Relaxed structures from a DFT study of interstitial H near the interface of nitrided SiO2 on 4H-SiC(11-20)

They can include metastable forms and reference structures, such as a clean host or a free molecule. Learned potentials proposed many of the starting structures, and made any amorphous part.

A periodic cell (C68H5N12O60Si107, net moment 1 μB), relaxed in r2SCAN:
252
Lattice="10.6618 0 0 0 10.0772 0 0.2082 1.0451 27.3764" pbc="T T T"
Si 2.64 0.172 0.611
C 2.752 2.129 0.579
Si 8.012 0.402 0.737
Si 0.979 2.892 0.664
Si 9.946 5.402 0.696
Si 6.199 7.817 0.725
C 6.301 9.69 0.715
Si 6.275 2.858 0.798
Si 4.591 5.289 0.789
Si 0.936 7.85 0.789
N 7.859 2.154 0.923
N 6.215 4.611 0.912
N 0.875 4.662 0.863
N 4.624 7.041 0.92
N 10.011 7.15 0.92
N 1.008 9.613 0.864
C 0.043 2.133 2.148
C 8.936 4.675 2.137
C 3.621 9.664 2.142
Si 0.077 0.245 2.183
Si 5.378 0.268 2.214
Si 3.592 2.751 2.219
Si 8.915 2.784 2.187
C 3.585 4.648 2.231
Si 1.822 5.284 2.217
Si 7.167 5.291 2.212
C 1.878 7.163 2.236
C 7.206 7.178 2.168
Si 3.648 7.758 2.223
Si 8.98 7.809 2.197
C 8.963 9.709 2.168
C 5.356 2.152 2.261
Si 2.721 0.224 3.724
Si 8.072 0.256 3.747
C 2.697 2.124 3.739
Si 0.923 2.76 3.737
Si 9.823 5.29 3.74
Si 6.3 7.805 3.747
C 6.288 9.697 3.742
C 8.069 2.159 3.764
Si 6.277 2.774 3.778
C 0.937 4.652 3.76
C 6.287 4.667 3.773
Si 4.497 5.281 3.775
C 4.519 7.181 3.78
C 9.832 7.191 3.765
Si 0.959 7.802 3.77
C 0.939 9.694 3.754
Si 0.062 0.247 5.296
Si 5.396 0.246 5.285
C 0.053 2.141 5.291
C 5.384 2.141 5.302
Si 3.602 2.757 5.289
Si 8.942 2.769 5.303
C 3.605 4.647 5.303
C 8.941 4.658 5.287
Si 1.828 5.28 5.298
Si 7.166 5.29 5.304
C 1.843 7.177 5.302
C 7.177 7.184 5.291
Si 3.621 7.803 5.304
Si 8.951 7.807 5.3
C 3.615 9.692 5.277
C 8.947 9.696 5.29
C 2.718 2.14 6.833
C 8.05 2.144 6.841
Si 0.942 2.764 6.832
Si 6.272 2.768 6.837
C 0.943 4.652 6.837
C 6.275 4.657 6.84
Si 4.497 5.283 6.839
Si 9.831 5.287 6.831
C 4.505 7.18 6.842
C 9.837 7.181 6.836
Si 0.952 7.804 6.836
Si 6.281 7.806 6.827
C 0.948 9.692 6.84
C 6.278 9.694 6.826
Si 2.724 10.323 6.827
Si 8.056 10.327 6.831
C 5.382 2.144 8.368
C 10.715 2.14 8.372
Si 3.605 2.765 8.377
Si 8.938 2.765 8.381
C 3.607 4.654 8.375
C 8.94 4.654 8.371
Si 1.831 5.284 8.373
Si 7.165 5.288 8.373
C 1.84 7.179 8.368
C 7.172 7.182 8.361
Si 3.616 7.805 8.378
Si 8.948 7.804 8.37
C 3.611 9.695 8.371
C 8.945 9.693 8.371
Si 5.389 10.327 8.362
Si 10.721 10.323 8.384
C 2.712 2.141 9.924
C 8.044 2.142 9.922
Si 0.933 2.76 9.916
Si 6.267 2.769 9.904
C 0.939 4.649 9.909
C 6.274 4.658 9.91
Si 4.499 5.287 9.909
Si 9.824 5.281 9.912
C 4.511 7.184 9.916
C 9.84 7.177 9.902
Si 0.956 7.801 9.904
Si 6.288 7.807 9.897
C 0.948 9.69 9.934
C 6.279 9.695 9.892
Si 2.724 10.322 9.92
Si 8.057 10.325 9.911
C 5.382 2.154 11.435
C 3.619 4.663 11.447
Si 1.833 5.273 11.441
Si 7.151 5.292 11.449
C 1.85 7.181 11.428
C 7.179 7.188 11.428
Si 8.966 7.805 11.438
Si 5.399 10.329 11.423
C 10.704 2.135 11.453
Si 3.593 2.771 11.467
Si 8.92 2.752 11.475
C 8.924 4.647 11.458
Si 3.631 7.805 11.46
C 3.612 9.702 11.466
C 8.941 9.697 11.454
Si 10.718 10.315 11.487
C 2.666 2.15 13.048
Si 0.89 2.727 13.022
Si 6.25 2.777 12.992
C 0.93 4.631 12.989
C 6.265 4.667 13.027
Si 4.481 5.296 13.008
Si 9.843 5.289 12.971
C 4.553 7.178 13.025
C 9.888 7.176 12.97
Si 0.995 7.794 12.985
Si 6.319 7.803 12.986
C 6.293 9.698 12.961
Si 2.705 10.342 13.015
Si 8.07 10.304 13.022
C 8.019 2.132 13.053
C 0.951 9.683 13.089
N 10.574 2.011 14.336
N 5.222 2.148 14.269
N 3.49 4.632 14.323
N 2.013 7.111 14.252
N 7.322 7.144 14.287
Si 1.88 5.376 14.424
N 9.01 9.585 14.36
Si 5.345 10.461 14.379
Si 8.99 2.771 14.55
Si 3.64 2.879 14.477
Si 7.239 5.384 14.477
Si 3.589 7.826 14.489
Si 8.936 7.823 14.45
C 3.649 9.692 14.492
C 8.996 4.674 14.557
Si 10.599 10.335 14.574
H 3.14 10.048 15.399
O 6.348 10.113 15.585
O 0.915 5.159 15.742
H 8.411 2.275 15.818
O 6.457 4.931 15.818
O 9.641 7.115 15.762
Si 9.975 5.503 15.93
O 4.186 7.319 15.913
O 3.13 2.524 16.001
O 0.444 9.903 16.091
O 4.147 4.68 17.135
Si 5.731 5.045 17.239
Si 6.396 10.011 17.166
Si 3.324 3.32 17.419
O 9.526 5.053 17.421
Si 4.636 7.592 17.439
O 5.139 9.115 17.633
O 7.779 9.329 17.578
Si 0.531 9.975 17.724
O 6.413 1.408 17.775
O 5.835 6.559 17.781
O 0.382 1.446 18.139
O 1.892 3.579 18.092
O 6.397 3.991 18.259
O 1.957 9.442 18.273
O 4.21 2.49 18.503
O 3.417 7.333 18.466
O 10.081 9.14 18.574
Si 5.817 2.554 18.714
Si 0.94 2.662 19.027
Si 9.864 5.024 19.001
Si 8.524 9.271 19.003
O 0.417 6.059 19.311
Si 2.741 8.508 19.345
O 10.32 3.542 19.462
O 7.88 8.011 19.781
O 8.614 5.485 19.934
O 8.253 10.577 19.933
O 3.946 9.308 20.063
O 6.279 2.308 20.225
O 1.813 2.153 20.284
O 1.78 7.912 20.506
Si 0.645 6.796 20.74
Si 8.423 6.871 20.777
Si 7.196 1.192 20.956
O 9.889 7.42 21.233
Si 4.558 9.766 21.48
O 6.144 10.133 21.467
Si 2.351 1.827 21.759
O 3.739 1.022 21.85
O 1.008 5.705 21.886
O 7.452 6.657 22.041
O 8.059 1.966 22.089
O 1.167 0.981 22.483
O 4.291 8.567 22.531
O 2.666 3.158 22.631
O 9.702 4.079 22.705
O 7.003 4.238 22.888
Si 8.304 3.272 23.022
Si 0.192 5.152 23.176
Si 6.831 5.802 23.286
O 5.287 6.291 23.557
Si 4.913 7.866 23.843
O 10.178 6.356 23.988
O 6.365 8.509 24.073
Si 0.994 10.873 24.08
Si 2.337 3.403 24.197
O 1.277 4.602 24.231
O 10.098 10.76 24.422
O 8.444 2.755 24.552
O 1.872 9.615 24.551
O 7.685 5.97 24.665
O 1.617 2.096 24.824
O 8.868 8.261 25.024
O 7.516 10.503 25.024
O 3.629 3.72 25.099
Si 9.086 6.664 25.116
O 3.971 8.219 25.127
Si 8.839 1.327 25.189
Si 7.408 8.916 25.206
H 9.84 3.79 25.837
Si 2.831 9.181 25.776
H 10.469 3.694 26.242
Si 4.063 3.989 26.628
O 9.511 6.175 26.599
O 6.91 8.382 26.641
O 3.39 10.494 26.621
O 9.139 1.306 26.773
O 5.615 3.475 26.842
O 1.883 8.372 26.81
O 4.122 5.619 26.853
H 5.971 11.082 27.201

A periodic cell (C68H5N12O60Si107, charge +1), relaxed in HSE06:
252
Lattice="10.6618 0 0 0 10.0772 0 0.2082 1.0451 27.3764" pbc="T T T"
Si 2.635 0.171 0.603
C 2.724 2.138 0.571
Si 8.023 0.312 0.73
Si 0.959 2.895 0.652
Si 9.959 5.397 0.686
Si 6.194 7.805 0.726
C 6.303 9.689 0.713
N 7.881 2.207 0.83
Si 6.184 2.899 0.803
Si 4.569 5.304 0.79
Si 0.945 7.847 0.78
N 6.201 4.624 0.911
N 0.876 4.65 0.866
N 4.621 7.046 0.924
N 10.015 7.141 0.906
N 1.006 9.611 0.863
C 0.047 2.133 2.141
C 8.936 4.68 2.132
C 3.62 9.666 2.133
Si 0.088 0.239 2.186
Si 5.374 0.255 2.218
Si 3.58 2.75 2.208
C 3.582 4.645 2.229
Si 1.819 5.281 2.219
Si 7.16 5.294 2.22
C 1.877 7.16 2.229
C 7.208 7.175 2.163
Si 3.646 7.759 2.225
Si 8.987 7.787 2.194
C 8.968 9.7 2.163
C 5.365 2.142 2.253
Si 8.96 2.816 2.252
Si 2.723 0.222 3.721
Si 8.066 0.24 3.747
C 2.702 2.121 3.728
C 8.054 2.147 3.731
Si 0.93 2.76 3.74
Si 9.83 5.296 3.744
Si 6.299 7.798 3.747
C 0.941 9.692 3.746
C 6.287 9.693 3.734
Si 6.267 2.778 3.781
C 0.937 4.65 3.755
C 6.284 4.665 3.765
Si 4.492 5.281 3.774
C 4.52 7.18 3.773
C 9.835 7.191 3.756
Si 0.963 7.799 3.765
Si 0.063 0.243 5.292
Si 5.393 0.241 5.284
C 0.051 2.137 5.273
C 5.382 2.137 5.288
Si 3.601 2.756 5.285
Si 8.943 2.766 5.294
C 3.605 4.645 5.293
C 8.939 4.654 5.271
Si 1.83 5.279 5.296
Si 7.165 5.289 5.302
C 1.845 7.175 5.29
C 7.179 7.181 5.278
Si 3.622 7.801 5.301
Si 8.951 7.804 5.295
C 3.615 9.69 5.265
C 8.947 9.694 5.275
C 2.716 2.136 6.817
C 8.047 2.14 6.816
Si 0.941 2.761 6.823
Si 6.27 2.766 6.829
C 0.942 4.649 6.821
C 6.275 4.653 6.825
Si 4.498 5.281 6.832
Si 9.833 5.284 6.823
C 4.507 7.177 6.828
C 9.839 7.177 6.818
Si 0.953 7.8 6.826
Si 6.281 7.802 6.82
C 0.948 9.689 6.824
C 6.279 9.691 6.81
Si 2.723 10.32 6.82
Si 8.054 10.323 6.822
C 5.38 2.14 8.348
C 1.843 7.176 8.348
C 7.175 7.178 8.341
C 10.713 2.136 8.351
Si 3.605 2.762 8.366
Si 8.938 2.761 8.365
C 8.94 4.65 8.351
C 3.607 4.651 8.357
Si 1.832 5.282 8.361
Si 7.167 5.286 8.362
Si 3.617 7.802 8.367
Si 8.949 7.8 8.356
C 3.612 9.692 8.353
C 8.946 9.69 8.351
Si 5.388 10.323 8.351
Si 10.722 10.32 8.373
C 2.712 2.137 9.903
C 8.043 2.138 9.896
Si 0.934 2.756 9.899
Si 6.267 2.766 9.886
C 0.94 4.645 9.887
C 6.275 4.654 9.888
Si 4.501 5.284 9.893
Si 9.826 5.277 9.896
C 4.514 7.181 9.895
C 9.843 7.173 9.877
Si 0.958 7.797 9.886
Si 6.289 7.804 9.88
C 0.95 9.687 9.913
C 6.281 9.691 9.871
Si 2.725 10.319 9.905
Si 8.057 10.322 9.894
C 5.382 2.15 11.408
C 10.704 2.13 11.426
Si 3.593 2.767 11.45
C 8.925 4.643 11.432
C 3.62 4.659 11.421
Si 1.836 5.27 11.42
Si 7.153 5.289 11.43
C 1.855 7.176 11.399
C 7.183 7.185 11.4
Si 3.635 7.801 11.442
Si 8.968 7.802 11.415
C 3.615 9.698 11.443
C 8.944 9.694 11.427
Si 5.401 10.327 11.406
Si 8.921 2.748 11.452
Si 10.72 10.311 11.47
Si 9.846 5.286 12.944
C 9.895 7.173 12.936
C 6.298 9.695 12.939
C 2.666 2.147 13.023
C 8.02 2.129 13.022
Si 0.891 2.722 12.996
Si 6.252 2.773 12.965
C 0.931 4.626 12.957
C 6.267 4.663 13.001
Si 4.482 5.292 12.984
C 4.559 7.175 13
Si 1 7.791 12.955
Si 6.324 7.8 12.96
Si 2.708 10.34 12.991
Si 8.075 10.302 12.997
C 0.954 9.68 13.063
N 5.222 2.143 14.232
N 2.02 7.107 14.211
N 7.332 7.139 14.248
N 10.573 2.005 14.3
N 3.49 4.627 14.289
N 9.015 9.58 14.326
Si 1.883 5.375 14.389
Si 7.246 5.385 14.448
Si 8.941 7.819 14.412
Si 5.349 10.46 14.357
Si 8.995 2.77 14.517
Si 3.645 2.878 14.454
C 9.001 4.672 14.527
Si 3.59 7.825 14.463
C 3.652 9.69 14.463
Si 10.6 10.333 14.551
H 3.144 10.046 15.368
O 6.341 10.126 15.575
O 0.919 5.164 15.702
O 9.647 7.116 15.719
H 8.416 2.274 15.783
O 6.465 4.945 15.79
Si 9.983 5.51 15.895
O 4.169 7.326 15.892
O 3.154 2.529 15.982
O 0.439 9.909 16.07
O 4.158 4.684 17.104
Si 5.737 5.057 17.209
Si 6.376 10.019 17.157
Si 3.339 3.327 17.399
O 9.548 5.078 17.392
Si 4.625 7.597 17.415
O 5.115 9.123 17.606
O 7.745 9.332 17.599
O 5.829 6.571 17.748
Si 0.526 9.975 17.704
O 6.402 1.412 17.771
O 0.405 1.445 18.116
O 1.906 3.578 18.069
O 6.408 4.006 18.226
O 1.937 9.42 18.266
O 4.223 2.517 18.497
O 3.418 7.332 18.452
O 10.061 9.164 18.552
Si 5.829 2.577 18.699
Si 0.942 2.67 18.996
Si 9.871 5.029 18.97
Si 8.515 9.291 19.007
O 0.434 6.037 19.32
Si 2.735 8.497 19.333
O 10.313 3.541 19.414
O 7.897 8.033 19.808
O 8.618 5.498 19.892
O 8.257 10.595 19.945
O 3.933 9.299 20.06
O 6.308 2.348 20.209
O 1.791 2.179 20.278
O 1.787 7.895 20.502
Si 0.66 6.778 20.741
Si 8.437 6.863 20.761
Si 7.195 1.218 20.949
O 9.902 7.385 21.242
O 6.129 10.169 21.447
Si 4.551 9.784 21.46
Si 2.341 1.84 21.736
O 3.724 1.036 21.826
O 1.034 5.706 21.907
O 7.471 6.618 22.029
O 8.039 1.969 22.121
O 1.169 0.984 22.476
O 4.311 8.603 22.54
O 2.655 3.163 22.625
O 9.669 4.122 22.666
Si 8.312 3.282 23.028
O 6.991 4.223 22.956
Si 0.18 5.155 23.164
Si 6.84 5.804 23.285
O 5.309 6.321 23.559
Si 4.941 7.895 23.834
O 10.195 6.36 24.003
O 6.398 8.534 24.07
Si 1.031 10.848 24.064
Si 2.315 3.389 24.182
O 1.196 4.531 24.245
O 1.906 9.591 24.532
O 10.145 10.718 24.457
O 8.564 2.78 24.567
O 7.694 5.985 24.669
O 1.656 2.059 24.821
O 3.591 3.756 25.093
Si 9.1 6.651 25.122
O 4.013 8.237 25.135
O 8.89 8.249 25.087
O 7.569 10.507 25.061
Si 8.893 1.328 25.173
Si 7.432 8.916 25.212
Si 2.853 9.179 25.767
Si 4.021 4.01 26.615
O 9.518 6.099 26.601
O 6.902 8.397 26.642
O 3.392 10.495 26.624
O 9.156 1.395 26.777
O 5.583 3.493 26.838
H 0.411 3.629 26.799
O 1.895 8.38 26.804
O 4.107 5.63 26.859
H 5.983 11.082 27.194
H 8.558 3.553 27.345

A periodic cell (C68H5N12O60Si107, net moment 1 μB), relaxed in HSE06:
252
Lattice="10.6618 0 0 0 10.0772 0 0.2082 1.0451 27.3764" pbc="T T T"
Si 2.639 0.167 0.626
C 2.75 2.124 0.596
Si 8.009 0.4 0.749
Si 0.98 2.889 0.685
Si 9.948 5.399 0.705
Si 6.201 7.813 0.739
C 6.3 9.686 0.73
Si 6.269 2.852 0.815
Si 4.594 5.282 0.808
Si 0.941 7.847 0.801
N 7.852 2.148 0.94
N 6.214 4.602 0.929
N 0.873 4.655 0.877
N 4.631 7.032 0.937
N 10.019 7.144 0.935
N 1.01 9.608 0.88
C 8.937 4.669 2.144
Si 0.078 0.239 2.195
Si 5.378 0.262 2.225
C 0.04 2.127 2.159
Si 3.59 2.745 2.23
Si 8.912 2.778 2.198
C 3.583 4.641 2.244
Si 1.822 5.277 2.227
Si 7.167 5.284 2.223
C 1.883 7.157 2.244
C 7.211 7.171 2.176
Si 3.653 7.751 2.232
Si 8.985 7.802 2.207
C 3.622 9.657 2.15
C 8.965 9.703 2.175
C 5.352 2.145 2.274
Si 2.721 0.218 3.728
C 2.694 2.117 3.746
Si 0.922 2.754 3.743
Si 9.824 5.284 3.743
C 6.29 9.691 3.748
Si 8.072 0.251 3.751
C 8.067 2.152 3.771
Si 6.276 2.767 3.785
C 0.936 4.646 3.766
C 6.287 4.661 3.78
Si 4.498 5.275 3.781
C 4.524 7.175 3.787
C 9.835 7.185 3.77
Si 0.961 7.795 3.773
Si 6.303 7.798 3.751
C 0.94 9.688 3.76
Si 0.062 0.242 5.298
Si 5.396 0.24 5.287
C 0.051 2.135 5.293
C 5.382 2.135 5.304
Si 3.601 2.751 5.29
Si 8.942 2.763 5.305
C 3.606 4.641 5.305
C 8.941 4.652 5.287
Si 1.83 5.274 5.3
Si 7.168 5.285 5.306
C 1.846 7.171 5.303
C 7.181 7.178 5.291
Si 3.624 7.797 5.306
Si 8.953 7.802 5.302
C 3.617 9.686 5.279
C 8.948 9.69 5.291
C 2.717 2.133 6.831
C 8.048 2.138 6.839
Si 0.942 2.758 6.829
Si 6.271 2.762 6.835
C 0.944 4.646 6.834
C 6.276 4.651 6.838
Si 4.499 5.278 6.837
Si 9.833 5.282 6.827
C 4.508 7.174 6.84
C 9.841 7.175 6.832
Si 0.954 7.798 6.832
Si 6.283 7.8 6.824
C 0.949 9.687 6.838
C 6.28 9.688 6.823
Si 2.724 10.318 6.824
Si 8.056 10.322 6.828
C 5.38 2.138 8.362
C 10.714 2.134 8.365
Si 3.605 2.76 8.371
Si 8.938 2.759 8.374
C 3.608 4.649 8.368
C 8.941 4.648 8.364
Si 1.833 5.279 8.366
Si 7.167 5.283 8.367
C 1.844 7.173 8.36
C 7.176 7.176 8.353
Si 3.618 7.8 8.371
Si 8.95 7.799 8.362
C 3.612 9.689 8.365
C 8.947 9.688 8.364
Si 5.389 10.322 8.355
Si 10.722 10.318 8.378
C 2.711 2.135 9.914
C 8.042 2.136 9.911
Si 0.933 2.754 9.905
Si 6.267 2.764 9.892
C 0.94 4.644 9.898
C 6.275 4.653 9.9
Si 4.501 5.282 9.898
Si 9.826 5.276 9.901
C 4.515 7.179 9.906
C 9.844 7.171 9.89
Si 0.959 7.796 9.892
Si 6.29 7.802 9.885
C 0.949 9.685 9.925
C 6.281 9.69 9.881
Si 2.724 10.317 9.909
Si 8.057 10.32 9.9
C 5.381 2.148 11.419
C 10.702 2.129 11.437
C 8.924 4.641 11.443
C 3.62 4.658 11.431
Si 1.835 5.269 11.426
Si 7.153 5.287 11.435
C 1.855 7.175 11.41
C 7.183 7.183 11.411
Si 3.634 7.8 11.446
Si 8.968 7.8 11.421
C 8.943 9.692 11.438
Si 5.4 10.325 11.41
Si 8.919 2.747 11.46
Si 3.592 2.765 11.454
C 3.614 9.697 11.452
Si 10.719 10.309 11.475
C 9.894 7.171 12.947
C 6.297 9.694 12.945
C 2.664 2.145 13.03
C 8.018 2.128 13.034
Si 0.888 2.721 13.001
Si 6.249 2.772 12.972
C 0.93 4.625 12.967
C 6.266 4.662 13.01
Si 4.481 5.291 12.989
Si 9.845 5.285 12.95
C 4.558 7.173 13.008
Si 1 7.79 12.962
Si 6.324 7.798 12.965
Si 2.707 10.338 12.995
Si 8.074 10.3 13.004
C 0.952 9.679 13.073
N 5.218 2.143 14.242
N 2.018 7.106 14.222
N 10.572 2.005 14.31
N 3.488 4.627 14.297
N 7.33 7.139 14.258
N 9.014 9.579 14.337
Si 1.881 5.374 14.395
Si 8.94 7.817 14.42
Si 5.345 10.459 14.357
Si 8.993 2.769 14.524
Si 3.64 2.876 14.455
C 8.999 4.671 14.536
Si 7.244 5.384 14.453
Si 3.589 7.824 14.467
C 3.649 9.689 14.469
Si 10.598 10.333 14.558
H 3.142 10.045 15.374
O 6.336 10.117 15.574
O 0.916 5.164 15.711
O 9.644 7.114 15.73
H 8.418 2.276 15.793
O 6.462 4.945 15.797
Si 9.98 5.508 15.903
O 4.169 7.326 15.898
O 3.138 2.53 15.982
O 0.438 9.918 16.08
O 4.15 4.681 17.108
Si 5.729 5.053 17.213
Si 6.377 10.014 17.154
Si 3.328 3.325 17.398
O 9.541 5.074 17.399
Si 4.622 7.595 17.421
O 5.12 9.118 17.612
O 7.75 9.331 17.585
Si 0.526 9.981 17.714
O 6.399 1.411 17.759
O 5.822 6.565 17.758
O 0.407 1.447 18.139
O 1.901 3.58 18.078
O 6.396 3.998 18.229
O 1.937 9.421 18.272
O 4.212 2.504 18.485
O 3.411 7.332 18.453
O 10.059 9.165 18.553
Si 5.816 2.567 18.693
Si 0.945 2.675 19.018
Si 9.867 5.033 18.978
Si 8.51 9.288 19
O 0.424 6.051 19.314
Si 2.733 8.496 19.34
O 10.313 3.548 19.425
O 7.886 8.026 19.787
O 8.615 5.5 19.904
O 8.241 10.591 19.93
O 3.936 9.293 20.06
O 6.281 2.329 20.202
O 1.797 2.193 20.299
O 1.781 7.896 20.504
Si 0.645 6.785 20.742
Si 8.426 6.873 20.764
Si 7.185 1.213 20.944
O 9.891 7.41 21.229
O 6.128 10.159 21.448
Si 4.548 9.775 21.468
O 3.722 1.027 21.823
Si 2.344 1.844 21.762
O 1.002 5.702 21.894
O 7.456 6.647 22.026
O 8.041 1.986 22.08
O 1.167 0.996 22.492
O 4.298 8.589 22.534
O 2.683 3.158 22.647
O 9.684 4.095 22.711
O 6.993 4.247 22.906
Si 8.293 3.28 23.025
Si 0.183 5.155 23.183
Si 6.832 5.816 23.283
O 5.292 6.313 23.55
Si 4.913 7.884 23.844
O 10.186 6.36 24.004
O 6.364 8.518 24.085
Si 0.995 10.881 24.087
Si 2.339 3.405 24.206
O 1.263 4.587 24.23
O 10.102 10.77 24.435
O 8.445 2.752 24.548
O 1.865 9.621 24.561
O 7.691 5.989 24.657
O 1.625 2.096 24.83
O 8.867 8.266 25.039
O 7.52 10.504 25.033
O 3.618 3.732 25.12
Si 9.089 6.672 25.125
O 3.965 8.234 25.122
Si 8.838 1.331 25.196
Si 7.408 8.92 25.218
Si 2.825 9.187 25.782
H 9.797 3.799 25.886
H 10.448 3.688 26.246
Si 4.059 3.989 26.647
O 9.513 6.182 26.607
O 3.383 10.494 26.633
O 6.909 8.391 26.652
O 9.127 1.314 26.779
O 1.882 8.378 26.817
O 5.608 3.473 26.861
O 4.123 5.614 26.875
H 5.971 11.077 27.215
